Relaxed surfaces of BeN4Ta2Zr (P2/m)

Miller indices refer to the conventional cell with roughly a = 5.2 Å, b = 3.0 Å, c = 10.5 Å, beta = 99.6°. A slab's termination, or an adsorbate's site, needn't be the most stable one. Unless it was free, the lattice is the bulk crystal's, which may come from another functional.

A (001) slab (2 Be, 8 N, 4 Ta and 2 Zr atoms), relaxed in r2SCAN:
16
Lattice="3.012 0 0 0 5.3657 0 0 0 24.6536" pbc="T T F"
Be 0 3.615 7.844
N 1.506 2.803 8.257
N 0 5.173 8.429
Ta 0 1.653 9.535
Ta 1.506 4.434 9.725
N 1.506 2.577 10.94
N 0 5.35 10.99
Zr 1.506 0.864 12.327
Zr 0 3.547 12.327
N 0 1.744 13.663
N 1.506 4.516 13.713
Ta 1.506 2.659 14.928
Ta 0 0.075 15.119
N 0 1.92 16.224
N 1.506 4.291 16.396
Be 0 3.479 16.81
